Relaxed surfaces of CrNbP4O14 (P1)

Miller indices refer to the conventional cell with roughly a = 4.8 Å, b = 7.0 Å, c = 8.1 Å, alpha = 89.6°, beta = 89.3°, gamma = 74.0°. A slab's termination, or an adsorbate's site, needn't be the most stable one. Unless it was free, the lattice is the bulk crystal's, which may come from another functional.

A (011) slab (2 Cr, 2 Nb, 28 O and 8 P atoms, net moment 6 μB), relaxed in r2SCAN+U with the first 16 atoms held:
40
Lattice="4.8908 0 0 1.9345 10.4548 0 0 0 25.2011" pbc="T T F"
P 4.389 0.178 10.652
P 1.482 6.502 10.731
O 4.444 1.69 11.022
Cr 3.832 8.566 11.021
Nb 5.02 3.524 11.239
O 2.704 7.001 11.441
O 5.769 5.303 11.524
O 2.36 9.812 11.495
O 1.412 2.858 12.604
O 3.648 3.94 12.597
O 4.558 8.433 12.849
P 2.559 3.347 13.499
P 4.372 8.625 14.304
O 3.082 2.281 14.401
O 1.99 4.55 14.353
O 3.837 10.09 14.554
O 3.452 10.23 7.044
O 2.629 4.059 7.646
P 2.992 9.814 8.342
O 0.078 0.291 9.097
P 2.471 4.314 9.061
O 3.248 8.561 9.082
O 1.93 5.808 9.357
O 1.465 3.381 9.835
O 3.766 4.203 9.937
O 5.334 7.516 10.359
O 4.894 10.199 10.514
O 3.528 7.62 15.044
O 5.785 8.625 14.978
O 0.552 1.344 15.75
O 4.967 4.04 15.937
P 1.516 4.492 15.908
P 1.58 0.285 16.01
Cr 3.87 2.405 16.108
O 1.652 5.952 16.327
Nb 1.877 7.931 16.455
O 2.867 0.809 16.614
O 2.45 3.591 16.683
O 2.964 9.577 16.85
O 5.812 8.066 17.852

A (011) slab (2 Cr, 2 Nb, 28 O and 8 P atoms, net moment 6 μB), relaxed in r2SCAN+U with the first 16 atoms held:
40
Lattice="4.8908 0 0 1.9345 10.4548 0 0 0 26.7592" pbc="T T F"
O 0.795 2.717 11.195
O 5.342 5.527 11.25
O 3.86 1.019 11.279
O 6.328 9.029 12.359
O 3.674 10.111 12.352
O 2.649 4.149 12.604
P 2.584 9.517 13.254
O 0.081 0.266 14.108
P 2.463 4.341 14.059
O 3.108 8.452 14.155
O 1.928 5.805 14.309
O 1.461 3.377 14.737
O 3.787 4.2 14.827
O 5.318 7.481 15.315
P 4.389 0.178 15.621
O 4.891 10.2 15.562
O 2.657 10.271 7.356
P 0.565 0.05 8.773
O 4.918 1.544 9.091
O 6.386 9.573 9.547
O 3.795 10.397 9.65
O 3.401 3.211 10.112
O 2.929 5.888 10.4
P 4.393 6.318 10.36
P 4.46 2.192 10.478
O 4.448 7.842 10.722
Cr 1.96 4.283 10.88
Nb 5.038 9.688 10.93
P 1.482 6.489 15.701
Cr 3.801 8.582 15.874
O 4.449 1.666 15.992
Nb 5.032 3.509 16.268
O 2.714 7.037 16.386
O 2.357 9.768 16.44
O 5.776 5.327 16.519
O 1.411 2.867 17.547
O 3.667 3.768 17.596
P 2.668 2.927 18.477
O 3.196 1.56 18.804
O 2.381 3.584 19.8

A (010) slab (2 Cr, 2 Nb, 28 O and 8 P atoms, net moment 6 μB), relaxed in r2SCAN+U with the first 14 atoms held:
40
Lattice="4.8908 0 0 0.0255 8.0784 0 0 0 29.2749" pbc="T T F"
O 0.821 6.522 12.138
O 0.106 2.77 12.78
Cr 1.949 7.988 12.827
O 2.982 1.434 13.555
P 4.414 1.726 13.879
O 0.451 0.555 13.993
O 2.674 6.706 14.138
O 4.469 2.643 15.137
O 1.487 4.74 15.269
P 2.489 5.914 15.373
O 3.812 5.311 15.869
Nb 0.154 3.904 16.487
O 1.953 6.872 16.509
O 1.437 2.514 17.1
O 0.548 6.568 7.28
P 0.538 5.877 8.547
O 4.515 4.603 8.691
O 1.926 5.336 9.059
O 0.023 6.829 9.746
Nb 3.118 4.118 9.947
O 4.152 2.475 10.436
O 1.524 3.4 10.864
O 1.12 0.969 11.326
P 0.523 2.334 11.319
O 3.813 5.189 11.292
P 4.502 6.638 11.272
O 3.438 7.634 11.569
O 3.667 3.37 17.761
O 0.964 5.048 17.845
O 3.152 0.944 18.008
P 1.569 6.469 18.039
P 2.575 2.336 18.125
O 0.515 7.425 18.455
O 2.839 6.421 18.835
O 2.046 2.656 19.533
Cr 3.843 8.023 19.478
O 0.049 1.267 20.244
O 2.372 0.382 20.587
P 1.457 1.614 20.74
O 1.534 2.351 21.996

A (001) slab (4 Cr, 4 Nb, 56 O and 16 P atoms, net moment 12 μB), relaxed in r2SCAN+U with the first 38 atoms held:
80
Lattice="7.0132 0 0 -2.6625 9.4122 0 0 0 30.9354" pbc="T T F"
O 4.075 4.454 11.964
O 2.744 9.16 11.964
O -0.38 1.819 12.608
O -1.712 6.525 12.608
O 1.745 2.969 12.703
O 0.414 7.675 12.703
O 4.142 1.715 12.805
O 2.81 6.421 12.805
P 5.418 0.884 12.996
P 4.086 5.59 12.996
P 0.532 2.683 13.637
P -0.799 7.389 13.637
O -0.165 3.974 13.934
O -1.497 8.68 13.934
O 5.579 0.386 14.391
O 4.248 5.092 14.391
O 0.91 1.825 14.806
O -0.421 6.531 14.806
Cr 0.197 0.094 15.468
Cr -1.134 4.8 15.468
O 5.119 3.041 15.877
O 3.788 7.747 15.877
O 3.756 1.096 16.533
O 2.425 5.802 16.533
O 0.341 4.464 16.731
O -0.99 9.17 16.731
O 6.26 0.997 16.943
P 5.094 1.938 16.878
O 4.928 5.703 16.943
P 3.763 6.644 16.878
P 2.821 0.275 17.506
P 1.49 4.981 17.506
O 2.335 3.845 18.103
O 1.004 8.551 18.103
O 4.787 2.478 18.308
O 3.456 7.184 18.308
O 2.464 1.215 18.681
O 1.132 5.921 18.681
O 2.672 7.88 7.596
O 4.836 2.917 7.665
Cr 5.382 4.585 8.016
O 4.277 5.977 8.031
O 3.538 0.977 8.443
O 1.831 5.654 8.432
P 3.016 6.791 8.484
O 6.118 1.015 8.814
P 4.887 1.773 8.761
O -1.186 8.93 8.802
O -0.144 4.327 9.071
P 2.613 0.133 9.45
P 1.154 4.884 9.628
O 2.093 3.776 10.05
O 3.158 7.021 10.022
O 4.548 2.549 10.094
O 0.935 8.517 10.099
O 2.376 1.15 10.632
O 0.879 5.838 10.779
Nb 3.16 2.745 11.427
Nb 1.842 7.504 11.43
Nb 3.255 2.843 19.509
Nb 1.981 7.526 19.499
O 2.684 9.271 20.057
O 4.075 4.448 20.231
O -0.443 1.949 20.675
O 1.742 2.992 20.66
O 3.002 6.591 20.849
O 0.476 7.621 20.805
O 4.092 1.757 21.006
O -1.539 6.259 21.011
O -1.768 8.786 20.986
P 5.399 0.989 21.091
P 4.055 5.536 21.342
P -0.892 7.601 21.458
P 0.564 2.792 21.664
O -0.029 4.021 22.161
O 5.709 0.439 22.477
O 1.045 1.739 22.698
O 3.899 5.126 22.722
Cr -2.12 9.377 22.748
O -0.919 7.843 22.974

A (110) slab (3 Cr, 3 Nb, 42 O and 12 P atoms, net moment 9 μB), relaxed in r2SCAN+U with the first 34 atoms held:
60
Lattice="7.3778 0 0 0.1119 8.0777 0 0 0 30.1096" pbc="T T F"
O 1.09 2.865 11.689
O 4.334 1.288 11.802
O 0.218 5.44 11.88
O 3.743 6.569 11.864
O 6.792 1.091 12.101
P 5.549 2.065 12.134
P 0.982 1.437 12.305
P 0.671 5.635 13.333
P 3.457 6.276 13.304
O 2.203 5.248 13.389
O 5.475 2.664 13.547
O 1.28 1.505 13.773
O 0.478 7.031 13.816
O 4.574 5.344 13.859
O 7.315 4.606 14.203
O 3.201 7.447 14.202
Nb 5.56 4.067 14.928
Cr 1.436 0.034 15.079
O 3.896 3.249 15.652
O 7.106 0.446 15.947
O 6.491 2.877 16.163
O 2.357 1.3 16.275
O 1.766 6.581 16.337
O 5.619 5.452 16.353
O 4.816 1.103 16.574
P 3.572 2.077 16.607
P 6.383 1.449 16.778
P 6.072 5.647 17.807
P 1.48 6.288 17.777
O 0.227 5.259 17.863
O 3.499 2.676 18.02
O 6.681 1.517 18.246
O 2.597 5.356 18.333
O 5.879 7.043 18.29
O 1.992 5.595 7.296
O 5.738 6.492 7.361
P 2.51 5.702 8.642
P 5.315 6.218 8.717
O 4.034 5.238 8.866
O 2.403 7.032 9.404
O 6.39 5.243 9.471
O 1.753 4.608 9.614
O 5.083 7.395 9.68
Nb 0.153 4.191 10.481
Cr 3.518 7.957 10.63
O 5.891 3.168 11.111
O 1.717 0.441 11.474
O 5.317 4.661 18.693
O 1.196 7.427 18.712
Nb 3.536 3.94 19.398
Cr 6.845 0.179 19.538
O 1.999 3.255 20.195
O 5.225 0.532 20.463
O 4.567 2.949 20.591
O 0.536 1.227 20.702
O 2.959 1.147 21.116
P 1.644 2.06 21.309
P 4.512 1.513 21.4
O 1.487 2.693 22.602
O 4.896 1.647 22.786
